Relaxed structures: PdGe on In2AsP(110)

The contact is strained to fit the semiconductor's face, in one or more orientations, and the learned potential PET-MAD chose the terminations. DFT then relaxed each cell, with the semiconductor's middle held.

A periodic cell with two interfaces (As24Ge50In49P24Pd61), relaxed in r2SCAN:
208
Lattice="0 6.001 0 -16.9916 0 0 -8.0023 2.9045 43.0343" pbc="T T T"
P -14.868 1.5 1.062
P -10.62 1.5 1.062
P -6.372 1.5 1.062
P -2.124 1.5 1.062
In -16.992 6.048 1.062
In -12.744 6.048 1.062
In -8.496 6.048 1.062
In -4.248 6.048 1.062
In -14.868 2.953 3.186
In -10.62 2.953 3.186
In -6.372 2.953 3.186
In -2.124 2.953 3.186
As -16.992 4.501 3.186
As -12.744 4.501 3.186
As -8.496 4.501 3.186
As -4.248 4.501 3.186
P -14.868 1.5 5.309
P -10.62 1.5 5.309
P -6.372 1.5 5.309
P -2.124 1.5 5.309
In -16.992 6.048 5.309
In -12.744 6.048 5.309
In -8.496 6.048 5.309
In -4.248 6.048 5.309
In -14.871 2.957 7.401
In -10.626 2.974 7.403
In -6.374 2.966 7.426
In -2.122 2.974 7.403
As -16.989 4.503 7.462
As -12.751 4.502 7.461
As -8.495 4.519 7.45
As -4.253 4.52 7.452
P -14.873 1.411 9.453
P -10.65 1.464 9.484
P -2.102 1.468 9.488
P -6.377 1.561 9.593
In -8.469 6.085 9.576
In -4.282 6.089 9.576
In -17.015 5.947 9.678
In -12.733 5.946 9.676
In -14.871 2.759 11.564
In -19.001 2.881 11.591
In -10.745 2.872 11.587
In -6.374 3.156 11.625
As -8.684 4.583 11.733
As -4.074 4.583 11.73
As -16.766 4.771 12.094
As -12.98 4.775 12.095
Pd -14.873 6.412 13.293
Pd -18.279 6.502 13.332
Pd -11.451 6.502 13.322
Pd -8.061 6.39 13.397
Pd -4.676 6.393 13.401
Pd -18.192 3.42 14.02
Pd -11.553 3.42 14.012
Pd -7.943 3.384 13.959
Pd -4.796 3.381 13.965
Pd -14.866 3.387 14.096
Ge -16.539 1.607 14.715
Ge -13.195 1.603 14.707
Ge -9.759 1.68 14.664
Ge -2.985 1.677 14.674
Ge -6.371 1.58 14.754
Ge -18.294 5.321 15.617
Ge -11.444 5.32 15.605
Ge -8.041 5.286 15.622
Ge -4.701 5.281 15.623
Ge -14.867 5.336 15.655
Pd -19.984 3.502 16.367
Pd -16.558 3.492 16.428
Pd -13.174 3.49 16.422
Pd -9.752 3.502 16.354
Pd -6.373 3.484 16.416
Pd -19.985 6.486 17.093
Pd -16.6 6.477 17.117
Pd -13.132 6.479 17.11
Pd -9.755 6.491 17.079
Pd -6.37 6.482 17.123
Ge -18.291 2.341 17.883
Ge -14.865 2.323 17.89
Ge -11.441 2.347 17.876
Ge -8.076 2.332 17.9
Ge -4.673 2.334 17.904
Ge -19.976 4.595 18.77
Ge -16.574 4.591 18.786
Ge -13.151 4.598 18.778
Ge -9.763 4.596 18.755
Ge -6.377 4.596 18.784
Pd -14.864 6.443 19.535
Pd -11.427 6.452 19.536
Pd -18.294 6.446 19.552
Pd -8.079 6.443 19.556
Pd -4.68 6.439 19.553
Pd -18.289 3.441 20.268
Pd -14.854 3.434 20.259
Pd -11.446 3.443 20.271
Pd -8.07 3.445 20.276
Pd -4.685 3.439 20.281
Ge -16.573 1.581 21.02
Ge -13.146 1.581 21.019
Ge -19.984 1.581 21.051
Ge -9.761 1.589 21.065
Ge -6.378 1.589 21.056
Ge -18.281 5.331 21.938
Ge -14.853 5.326 21.916
Ge -11.441 5.345 21.923
Ge -8.071 5.345 21.933
Ge -4.699 5.335 21.937
Pd -19.984 3.482 22.692
Pd -16.567 3.469 22.663
Pd -13.143 3.478 22.673
Pd -9.75 3.49 22.708
Pd -6.397 3.485 22.718
Pd -20 6.475 23.425
Pd -16.552 6.467 23.405
Pd -13.151 6.48 23.401
Pd -9.755 6.493 23.445
Pd -6.386 6.491 23.438
Ge -18.275 2.299 24.137
Ge -14.851 2.308 24.151
Ge -11.457 2.332 24.2
Ge -4.691 2.339 24.222
Ge -8.076 2.351 24.223
Ge -20.027 4.583 25.09
Ge -16.548 4.578 25.051
Ge -13.115 4.577 25.058
Ge -9.753 4.617 25.113
Ge -6.39 4.609 25.122
Pd -18.291 6.421 25.812
Pd -14.809 6.416 25.83
Pd -21.695 6.466 25.881
Pd -11.478 6.455 25.861
Pd -8.058 6.472 25.867
Pd -18.278 3.37 26.469
Pd -14.822 3.387 26.502
Pd -11.418 3.428 26.613
Pd -8.093 3.399 26.649
Pd -21.732 3.436 26.65
Ge -16.553 7.579 27.224
Ge -19.972 7.55 27.411
Ge -13.158 7.548 27.42
Ge -9.792 7.631 27.431
Ge -6.376 7.637 27.445
Ge -18.178 5.227 28.117
Ge -14.904 5.233 28.199
Ge -8.117 5.324 28.188
Ge -21.575 5.303 28.323
Ge -11.518 5.325 28.26
Pd -16.579 3.441 28.825
Pd -19.884 3.467 28.941
Pd -13.138 3.495 28.94
Pd -9.783 3.519 29.24
Pd -6.529 3.492 29.219
Pd -16.562 6.497 29.504
Pd -19.605 6.421 29.722
Pd -13.302 6.371 29.738
Pd -9.811 6.482 29.677
Pd -6.448 6.469 29.67
In -14.969 2.422 30.781
In -21.473 8.072 30.834
In -18.076 2.411 30.88
In -8.118 2.159 31.048
In -11.636 2.279 30.958
Pd -21.618 4.787 30.951
P -13.328 4.466 31.315
P -9.282 4.826 31.313
P -7.014 4.802 31.339
P -19.323 4.651 31.383
As -16.496 7.393 33.23
In -14.302 5.777 33.378
As -20.826 7.446 33.427
As -12.169 7.382 33.436
In -22.901 5.82 33.579
In -10.064 5.821 33.617
In -18.692 5.858 33.57
As -7.994 7.452 33.581
In -16.473 2.864 35.494
In -20.751 2.938 35.576
In -12.268 2.922 35.564
P -18.601 4.35 35.633
P -14.38 4.386 35.573
In -8.002 2.999 35.658
P -22.864 4.378 35.664
P -10.146 4.358 35.676
In -22.87 5.857 37.725
In -18.622 5.857 37.725
In -14.374 5.857 37.725
In -10.126 5.857 37.725
As -20.746 7.406 37.725
As -16.498 7.406 37.725
As -12.25 7.406 37.725
As -8.002 7.406 37.725
In -20.746 2.952 39.849
In -16.498 2.952 39.849
In -12.25 2.952 39.849
In -8.002 2.952 39.849
P -22.87 4.405 39.849
P -18.622 4.405 39.849
P -14.374 4.405 39.849
P -10.126 4.405 39.849
In -22.87 5.857 41.972
In -18.622 5.857 41.972
In -14.374 5.857 41.972
In -10.126 5.857 41.972
As -20.746 7.406 41.972
As -16.498 7.406 41.972
As -12.25 7.406 41.972
As -8.002 7.406 41.972

A periodic cell with two interfaces (As18Ge33In37P18Pd37), relaxed in r2SCAN:
143
Lattice="0 6.001 0 -12.7437 0 0 -4.2058 2.922 41.1044" pbc="T T T"
P -10.62 1.5 1.062
P -6.372 1.5 1.062
P -2.124 1.5 1.062
In -12.744 6.048 1.062
In -8.496 6.048 1.062
In -4.248 6.048 1.062
In -10.62 2.953 3.186
In -6.372 2.953 3.186
In -2.124 2.953 3.186
As -12.744 4.501 3.186
As -8.496 4.501 3.186
As -4.248 4.501 3.186
P -10.62 1.5 5.309
P -6.372 1.5 5.309
P -2.124 1.5 5.309
In -12.744 6.048 5.309
In -8.496 6.048 5.309
In -4.248 6.048 5.309
In -10.642 2.975 7.412
In -6.365 2.984 7.403
In -2.115 2.953 7.417
As -4.225 4.503 7.437
As -12.754 4.529 7.47
As -8.513 4.516 7.462
P -6.323 1.392 9.418
P -10.676 1.543 9.556
P -2.115 1.571 9.559
In -4.153 6.005 9.602
In -12.778 6.067 9.624
In -8.532 6.13 9.568
In -6.202 2.943 11.381
In -10.66 3.069 11.621
As -8.427 4.428 11.578
In -2.138 2.854 11.836
As -4.197 4.581 11.82
As -12.918 4.724 11.969
Pd -1.478 6.633 13.264
Ge -10.071 1.396 13.833
Pd -12.341 2.667 13.771
Ge -3.717 1.444 13.876
Ge -7.624 4.489 13.906
Pd -5.299 5.554 13.932
Pd -11.695 5.55 13.992
Pd -5.994 2.547 14.077
Pd -8.533 2.619 15.46
Ge -10.893 3.693 15.5
Ge -4.401 3.815 15.511
Pd -9.252 5.618 15.52
Ge -6.874 6.706 15.493
Ge -13.138 6.835 15.513
Pd -2.111 2.625 15.568
Pd -2.833 5.723 15.666
Ge -14.038 4.454 17.147
Ge -9.976 1.508 17.238
Pd -6.022 2.597 17.157
Ge -7.721 4.463 17.222
Pd -11.656 5.599 17.187
Pd -5.341 5.596 17.227
Ge -3.645 1.513 17.25
Pd -12.387 2.598 17.294
Pd -2.835 5.624 18.834
Ge -4.531 3.736 18.903
Ge -10.851 3.767 18.922
Pd -9.195 5.657 18.921
Ge -13.188 6.728 18.908
Ge -6.8 6.77 18.917
Pd -8.465 2.643 18.951
Pd -2.117 2.641 18.971
Ge -9.991 1.479 20.63
Pd -12.38 2.608 20.593
Pd -6.013 2.592 20.641
Ge -14.089 4.507 20.6
Ge -7.695 4.5 20.632
Pd -11.668 5.599 20.605
Pd -5.293 5.587 20.609
Ge -3.633 7.445 20.603
Pd -14.849 2.61 22.245
Pd -8.465 2.65 22.289
Ge -10.871 3.754 22.307
Ge -4.504 3.766 22.319
Ge -6.799 6.717 22.348
Ge -13.166 6.753 22.313
Pd -9.204 5.646 22.35
Pd -2.849 5.637 22.363
Pd -6.037 2.599 23.947
Ge -14.03 4.417 23.939
Pd -12.349 2.577 24.017
Pd -11.697 5.585 24.027
Ge -10.002 7.508 23.965
Ge -3.626 7.498 24.017
Ge -7.662 4.513 24.06
Pd -5.311 5.609 24.125
Pd -8.482 2.677 25.599
Pd -2.851 5.53 25.585
Pd -9.163 5.797 25.603
Pd -14.874 2.641 25.687
Ge -4.549 3.651 25.709
Ge -10.751 3.867 25.724
Ge -13.254 6.702 25.734
Ge -6.829 6.858 25.802
Pd -12.376 2.565 27.049
Pd -5.512 5.395 27.196
Ge -13.981 4.499 27.293
Pd -11.624 5.604 27.339
Ge -10.052 7.538 27.315
Pd -6.066 2.62 27.47
In -3.606 7.215 27.524
In -8.566 2.992 29.095
P -6.358 4.465 29.204
P -10.614 4.606 29.347
P -14.769 4.355 29.55
In -4.23 3.058 29.633
In -12.526 2.968 29.708
In -6.41 5.853 31.448
As -8.439 7.536 31.395
In -10.469 5.873 31.541
In -14.833 5.928 31.587
As -4.261 7.381 31.624
As -12.648 7.338 31.688
In -8.431 2.933 33.632
P -6.352 4.451 33.636
In -12.683 3.015 33.704
In -4.24 2.993 33.698
P -14.838 4.417 33.676
P -10.534 4.423 33.673
In -14.826 5.875 35.795
In -10.578 5.875 35.795
In -6.33 5.875 35.795
As -12.702 7.423 35.795
As -8.454 7.423 35.795
As -4.206 7.423 35.795
In -12.702 2.969 37.919
In -8.454 2.969 37.919
In -4.206 2.969 37.919
P -14.826 4.422 37.919
P -10.578 4.422 37.919
P -6.33 4.422 37.919
In -14.826 5.875 40.043
In -10.578 5.875 40.043
In -6.33 5.875 40.043
As -12.702 7.423 40.043
As -8.454 7.423 40.043
As -4.206 7.423 40.043

A periodic cell with two interfaces (As24Ge41In48P24Pd50), relaxed in r2SCAN:
187
Lattice="0 6.001 0 -16.9916 0 0 -0.7898 2.0368 39.7942" pbc="T T T"
P -14.868 1.5 1.062
P -10.62 1.5 1.062
P -6.372 1.5 1.062
P -2.124 1.5 1.062
In -16.992 6.048 1.062
In -12.744 6.048 1.062
In -8.496 6.048 1.062
In -4.248 6.048 1.062
In -14.868 2.953 3.186
In -10.62 2.953 3.186
In -6.372 2.953 3.186
In -2.124 2.953 3.186
As -16.992 4.501 3.186
As -12.744 4.501 3.186
As -8.496 4.501 3.186
As -4.248 4.501 3.186
P -14.868 1.5 5.309
P -10.62 1.5 5.309
P -6.372 1.5 5.309
P -2.124 1.5 5.309
In -16.992 6.048 5.309
In -12.744 6.048 5.309
In -8.496 6.048 5.309
In -4.248 6.048 5.309
In -14.83 3.031 7.368
In -2.134 3.002 7.362
As -16.987 4.522 7.441
As -4.281 4.473 7.415
In -10.637 2.91 7.483
In -6.406 2.92 7.492
As -12.703 4.545 7.468
As -8.528 4.471 7.454
P -2.146 1.505 9.406
P -14.821 1.599 9.454
In -4.261 5.997 9.537
In -16.931 6.159 9.495
P -6.41 1.38 9.601
In -8.594 6.003 9.591
In -12.715 6.101 9.61
P -10.618 1.586 9.686
In -2.172 2.927 11.512
In -14.565 2.608 11.821
As -4.377 4.455 11.813
As -0.583 5.287 11.916
As -13.282 5.043 11.992
As -8.538 4.982 12.099
In -6.643 1.53 12.202
In -10.743 2.541 12.266
Pd -10.918 5.202 12.771
Pd -15.411 6.196 12.995
Pd -6.47 4.008 13.099
Ge -16.712 3.35 13.309
Pd -12.889 1.164 13.416
Pd -4.264 2.248 13.386
Ge -3.294 5.918 13.442
Pd -1.236 1.301 13.455
Pd -8.824 0.926 13.699
Ge -10.993 0.824 14.943
Ge -8.012 2.932 14.947
Ge -5.316 0.823 15.102
Ge -13.749 2.736 15.057
Ge -2.368 2.77 15.159
Pd -12.809 5.044 15.158
Pd -1.445 5.091 15.212
Ge -16.458 6.727 15.197
Pd -15.617 4.372 15.279
Pd -9.94 4.509 15.309
Pd -4.271 4.454 15.272
Pd -7.166 5.254 15.38
Pd -9.861 2.123 16.859
Pd -12.649 1.413 16.966
Pd -1.283 1.408 17.02
Pd -7.036 1.519 16.968
Pd -15.454 2.111 17.029
Pd -4.156 2.137 16.958
Ge -17.308 3.792 17.043
Ge -11.707 3.803 16.968
Ge -6.015 3.815 17.009
Ge -14.421 5.71 17.013
Ge -3.135 5.781 17.028
Ge -8.858 5.797 17.115
Ge -13.713 2.741 18.85
Ge -2.4 2.749 18.842
Ge -8.145 2.752 18.819
Pd -4.229 4.422 18.83
Ge -10.926 6.85 18.816
Ge -5.255 6.836 18.816
Pd -15.542 4.419 18.885
Pd -9.939 4.43 18.89
Pd -12.721 5.134 18.892
Pd -1.388 5.149 18.897
Pd -7.072 5.166 18.863
Ge -16.534 6.803 18.893
Pd -7.026 1.437 20.681
Pd -1.326 1.442 20.703
Pd -12.668 1.452 20.743
Pd -15.473 2.135 20.742
Pd -9.852 2.143 20.709
Pd -4.166 2.141 20.684
Ge -17.265 3.816 20.747
Ge -5.995 3.79 20.672
Ge -14.472 5.742 20.749
Ge -8.857 5.763 20.723
Ge -3.154 5.754 20.692
Ge -11.671 3.817 20.752
Pd -4.241 4.42 22.539
Pd -7.091 5.087 22.475
Pd -1.398 5.141 22.526
Ge -5.309 6.769 22.459
Ge -8.11 2.731 22.584
Ge -2.384 2.772 22.559
Pd -15.55 4.44 22.642
Pd -9.934 4.448 22.599
Pd -12.737 5.165 22.591
Ge -16.565 6.811 22.567
Ge -10.951 6.836 22.588
Ge -13.716 2.735 22.69
Pd -4.2 2.067 24.209
Pd -9.842 2.143 24.33
Pd -6.991 1.322 24.354
Pd -1.328 1.424 24.386
Pd -15.512 2.129 24.387
Ge -6.056 3.706 24.354
Ge -3.179 5.746 24.422
Ge -17.397 3.817 24.498
Ge -11.684 3.841 24.518
Ge -8.867 5.729 24.474
Ge -14.387 5.803 24.508
Pd -12.639 1.504 24.667
Pd -15.547 4.439 26.122
Pd -7.133 5.017 26.14
Ge -16.587 6.64 26.081
Ge -5.271 6.628 26.08
Pd -4.279 4.318 26.15
Pd -9.896 4.386 26.329
Pd -1.604 5.231 26.256
Ge -10.696 6.777 26.264
Pd -12.66 5.292 26.394
Pd -2.967 1.758 26.744
In -13.304 1.821 27.733
P -2.649 3.769 27.881
P -7.273 3.669 28.044
P -11.587 3.81 28.047
In -9.429 2.23 28.144
P -15.475 3.258 28.125
In -0.68 1.941 28.245
In -5.153 2.26 28.252
In -15.517 4.865 30.175
In -2.897 4.948 30.209
In -7.199 5.07 30.207
As -13.518 6.579 30.153
As -9.331 6.614 30.233
As -5.015 6.555 30.244
In -11.445 5.019 30.297
As -0.713 6.388 30.321
In -13.543 2.055 32.328
P -2.908 3.513 32.348
P -7.159 3.575 32.334
In -9.277 2.117 32.38
In -5.048 2.097 32.376
In -0.763 2.068 32.355
P -15.64 3.523 32.376
P -11.416 3.526 32.378
In -15.658 4.99 34.485
In -11.41 4.99 34.485
In -7.162 4.99 34.485
In -2.914 4.99 34.485
As -13.534 6.538 34.485
As -9.286 6.538 34.485
As -5.038 6.538 34.485
As -0.79 6.538 34.485
In -13.534 2.084 36.609
In -9.286 2.084 36.609
In -5.038 2.084 36.609
In -0.79 2.084 36.609
P -15.658 3.537 36.609
P -11.41 3.537 36.609
P -7.162 3.537 36.609
P -2.914 3.537 36.609
In -15.658 4.99 38.732
In -11.41 4.99 38.732
In -7.162 4.99 38.732
In -2.914 4.99 38.732
As -13.534 6.538 38.732
As -9.286 6.538 38.732
As -5.038 6.538 38.732
As -0.79 6.538 38.732

A periodic cell with two interfaces (As28Ge50In52P24Pd63), relaxed in r2SCAN:
217
Lattice="0 6.001 0 -16.9916 0 0 2.0454 -2.9404 44.5698" pbc="T T T"
In -12.744 0.047 1.062
In -8.496 0.047 1.062
In -4.248 0.047 1.062
In 0 0.047 1.062
P -14.868 1.5 1.062
P -10.62 1.5 1.062
P -6.372 1.5 1.062
P -2.124 1.5 1.062
In -14.868 2.953 3.186
In -10.62 2.953 3.186
In -6.372 2.953 3.186
In -2.124 2.953 3.186
As -12.744 4.501 3.186
As -8.496 4.501 3.186
As -4.248 4.501 3.186
As 0 4.501 3.186
In -12.744 0.047 5.309
In -8.496 0.047 5.309
In -4.248 0.047 5.309
In 0 0.047 5.309
P -14.868 1.5 5.309
P -10.62 1.5 5.309
P -6.372 1.5 5.309
P -2.124 1.5 5.309
In -14.859 3.001 7.441
In -10.55 2.994 7.406
In -2.173 3.005 7.391
As -12.722 4.523 7.446
As -4.293 4.489 7.425
As -0.005 4.528 7.444
In -6.383 2.893 7.467
As -8.45 4.511 7.458
In -12.746 0.3 9.38
In 0.012 0.317 9.365
P -6.368 1.268 9.479
P -10.506 1.515 9.499
P -2.214 1.552 9.495
In -4.189 -0.11 9.644
In -8.52 -0.143 9.736
P -14.862 1.765 9.746
In -14.87 3.778 11.677
As -12.434 4.96 11.653
As -0.281 5.005 11.652
In -6.221 2.279 11.763
In -10.893 2.569 11.813
In -1.863 2.63 11.815
As -4.355 4.313 11.787
As -8.347 4.211 11.854
Pd -16.356 1.518 12.015
Pd -13.419 1.495 12.005
Pd -4.821 0.219 13.507
Pd -8.081 0.185 13.55
Pd -11.422 0.251 13.608
Pd -1.378 0.264 13.596
Pd -14.899 -0.06 13.724
Pd -12.984 3.746 13.772
Pd 0.189 3.756 13.765
Pd -6.446 3.956 13.832
Pd -9.824 3.926 13.875
Pd -3.016 3.959 13.866
Ge -13.259 1.488 14.647
Ge 0.45 1.497 14.642
Ge -3.117 1.606 14.64
Ge -9.724 1.602 14.702
Ge -6.445 1.616 14.683
Ge -14.902 4.394 15.497
Ge -8.105 4.609 15.548
Ge -4.747 4.611 15.517
Ge -11.505 4.583 15.584
Ge -1.313 4.586 15.563
Pd -1.326 0.852 16.539
Pd -14.913 0.772 16.596
Pd -11.506 0.847 16.563
Pd -8.072 0.854 16.629
Pd -4.755 0.853 16.578
Pd -13.213 3.076 16.661
Pd -9.779 3.138 16.712
Pd -3.058 3.14 16.669
Pd 0.385 3.082 16.655
Pd -6.412 3.16 16.701
Ge -13.207 -0.573 17.82
Ge 0.365 -0.562 17.822
Ge -9.812 -0.505 17.847
Ge -3.021 -0.51 17.813
Ge -6.398 -0.536 17.896
Ge -14.915 2.426 18.51
Ge -11.516 2.441 18.517
Ge -4.719 2.444 18.533
Ge -1.32 2.442 18.495
Ge -8.093 2.458 18.566
Pd -14.901 0.145 19.703
Pd -11.535 0.151 19.694
Pd -8.107 0.161 19.729
Pd -4.693 0.162 19.731
Pd -1.326 0.155 19.686
Pd -3.014 3.846 19.72
Pd 0.38 3.836 19.746
Pd -9.823 3.85 19.739
Pd -13.217 3.832 19.753
Pd -6.39 3.847 19.8
Ge -13.216 1.545 20.88
Ge -9.842 1.549 20.856
Ge -6.396 1.545 20.888
Ge 0.382 1.537 20.856
Ge -2.994 1.565 20.868
Ge -14.916 4.537 21.613
Ge -8.121 4.543 21.621
Ge -4.675 4.548 21.636
Ge -11.531 4.564 21.607
Ge -1.311 4.553 21.593
Pd -14.92 0.838 22.722
Pd -1.309 0.833 22.724
Pd -8.137 0.855 22.704
Pd -4.677 0.851 22.747
Pd -11.518 0.849 22.754
Pd -13.205 3.161 22.784
Pd -9.841 3.164 22.756
Pd -6.402 3.16 22.776
Pd -2.972 3.154 22.787
Pd 0.363 3.151 22.769
Ge -9.819 -0.553 23.949
Ge -6.421 -0.529 23.913
Ge -2.982 -0.564 23.977
Ge 0.377 -0.579 23.972
Ge -13.223 -0.546 23.981
Ge -14.908 2.443 24.648
Ge -8.138 2.486 24.595
Ge -4.678 2.509 24.636
Ge -1.296 2.423 24.665
Ge -11.518 2.49 24.662
Pd -14.957 0.106 25.817
Pd -11.484 0.144 25.807
Pd -4.715 0.139 25.755
Pd -1.285 0.088 25.848
Pd -8.127 0.157 25.765
Pd -6.439 3.869 25.833
Pd 0.392 3.772 25.92
Pd -13.222 3.856 25.922
Pd -9.795 3.862 25.907
Pd -2.978 3.85 25.939
Ge -13.238 1.578 26.915
Ge -9.784 1.613 26.942
Ge -6.411 1.598 26.886
Ge -3.016 1.581 26.908
Ge 0.354 1.457 27.075
Ge -14.953 -1.46 27.798
Ge -11.451 -1.401 27.835
Ge -8.081 -1.383 27.792
Ge -4.762 -1.394 27.759
Ge -1.229 -1.533 27.889
Pd -8.072 0.948 28.62
Pd -4.718 0.913 28.603
Pd -11.511 0.962 28.58
Pd -1.53 0.738 28.7
Pd -14.79 0.767 28.722
Pd -6.409 3.166 28.832
Pd 0.51 3.043 28.899
Pd -9.728 3.239 28.944
Pd -3.111 3.215 28.872
Pd -13.217 3.285 28.896
Pd -1.235 -1.556 30.529
In -12.878 -0.388 30.514
As -6.355 1.235 30.543
In -8.796 -0.632 30.667
In -3.744 -0.403 30.691
As -10.445 1.502 30.736
In 0.296 0.614 30.798
As -2.114 1.929 30.844
As -14.382 2.014 30.808
In -6.404 2.931 32.645
P -0.047 -1.211 32.773
P -12.767 -1.367 32.897
P -4.398 -1.435 32.945
In -10.762 3.008 32.883
P -8.551 -1.65 32.956
In -14.968 3.323 33.024
In -2.193 3.324 33.098
As -6.471 1.588 34.947
In -8.531 -0.037 34.97
In -4.384 0.049 35.035
In -12.793 0.065 35.029
In -0.079 0.091 35.013
As -10.651 1.533 35.04
As -14.932 1.613 35.013
As -2.22 1.583 35.048
P -12.816 -1.43 37.13
P -8.563 -1.432 37.137
P -4.332 -1.432 37.139
P -0.073 -1.414 37.116
In -10.683 3.118 37.139
In -6.456 3.099 37.114
In -14.942 3.13 37.157
In -2.2 3.138 37.165
In -12.822 0.012 39.261
In -8.574 0.012 39.261
In -4.326 0.012 39.261
In -0.079 0.012 39.261
As -14.946 1.561 39.261
As -10.698 1.561 39.261
As -6.45 1.561 39.261
As -2.202 1.561 39.261
P -12.822 -1.44 41.384
P -8.574 -1.44 41.384
P -4.326 -1.44 41.384
P -0.079 -1.44 41.384
In -14.946 3.108 41.384
In -10.698 3.108 41.384
In -6.45 3.108 41.384
In -2.202 3.108 41.384
In -12.822 0.012 43.508
In -8.574 0.012 43.508
In -4.326 0.012 43.508
In -0.079 0.012 43.508
As -14.946 1.561 43.508
As -10.698 1.561 43.508
As -6.45 1.561 43.508
As -2.202 1.561 43.508
